Relaxed structures from a DFT study of the gas-phase ligand exchange ScCl3 + AlH3 → ScHCl2 + AlH2Cl

They can include metastable forms and fragments. Learned potentials proposed many of the starting structures.

A free molecule (3 Cl and 1 Sc atoms, singlet), relaxed in ωB97X-D3(BJ):
4
pbc="F F F"
Sc 0.001 -0.001 0
Cl 0.511 -0.609 2.124
Cl -2.08 -0.38 -0.818
Cl 1.569 0.99 -1.305

A free molecule (2 Cl, 1 H and 1 Sc atoms, singlet), relaxed in ωB97X-D3(BJ):
4
pbc="F F F"
Sc -0.061 0.004 0.02
Cl 0.399 -1.585 -1.548
Cl 1.438 1.396 1.023
H -1.776 0.185 0.504

An intermediate (1 Al, 3 Cl, 3 H and 1 Sc atoms, singlet), relaxed in ωB97X-D3(BJ):
8
pbc="F F F"
Sc -1.137 0.787 -0.395
Cl -0.789 -0.657 1.517
Cl -2.531 -0.026 -1.981
Cl -1.136 3.005 0.052
Al 1.252 -0.864 0.431
H 0.68 0.197 -0.763
H 2.332 -0.124 1.305
H 1.329 -2.319 -0.165
